Relaxed structures from a DFT study of a 4-layer stack of MoSe2 in AbA BcB AbA BcB stacking; sites lettered from the bottom, anions in capitals

They can include metastable forms, forms that only their symmetry keeps from distorting, and reference structures, such as a clean host or a free molecule. Many lattices were held, and may come from another functional.

A free-standing sheet (4 Mo and 8 Se atoms), relaxed in optB86b-vdW:
12
Lattice="2.8502 -1.6456 0 2.8502 1.6456 0 0 0 38" pbc="T T F"
Se 0 0 7.528
Mo 1.9 0 9.206
Se 0 0 10.888
Se 1.9 0 14.054
Mo 3.8 0 15.734
Se 1.9 0 17.415
Se 0 0 20.584
Mo 1.9 0 22.265
Se 0 0 23.945
Se 1.9 0 27.114
Mo 3.8 0 28.794
Se 1.9 0 30.473
